Relaxed structures from a DFT study of gaseous Mg(OH)(OEt); name: ethoxo(hydroxo)magnesium

They can include metastable forms and fragments. An ion may have rearranged or come apart. Learned potentials proposed many of the starting structures.

The neutral form of Mg(OH)(OEt) (2 C, 6 H, 1 Mg and 2 O atoms, singlet), relaxed in ωB97X-D3(BJ):
11
pbc="F F F"
Mg -0.424 1.383 -1.482
O -1.409 2.422 -2.521
H -1.635 3.03 -3.213
C -0.124 -1.186 1.322
C 1.007 -0.557 0.518
O 0.538 0.345 -0.426
H 0.263 -1.894 2.06
H -0.69 -0.413 1.851
H -0.811 -1.721 0.659
H 1.582 -1.355 0.023
H 1.702 -0.054 1.208

The cation of Mg(OH)(OEt) (2 C, 6 H, 1 Mg and 2 O atoms, charge +1, doublet), relaxed in ωB97X-D3(BJ):
11
pbc="F F F"
Mg -0.3 1.419 -1.541
O -1.407 2.369 -2.453
H -1.977 2.914 -2.983
C -0.195 -1.096 1.263
C 1.025 -0.609 0.53
O 0.856 0.294 -0.453
H 0.097 -1.822 2.024
H -0.704 -0.268 1.762
H -0.892 -1.585 0.577
H 1.662 -1.421 0.086
H 1.835 -0.194 1.187

The anion of Mg(OH)(OEt) (2 C, 6 H, 1 Mg and 2 O atoms, charge -1, doublet), relaxed in ωB97X-D3(BJ):
11
pbc="F F F"
Mg -0.098 -0.47 2.146
O 0.181 -2.198 1.451
H 0.125 -2.966 2.021
C -0.382 0.198 -1.169
C 0.34 1.21 -0.274
O 0.042 1.056 1.064
H -0.126 -0.822 -0.864
H -1.466 0.318 -1.068
H -0.113 0.332 -2.226
H 0.071 2.23 -0.617
H 1.428 1.112 -0.464
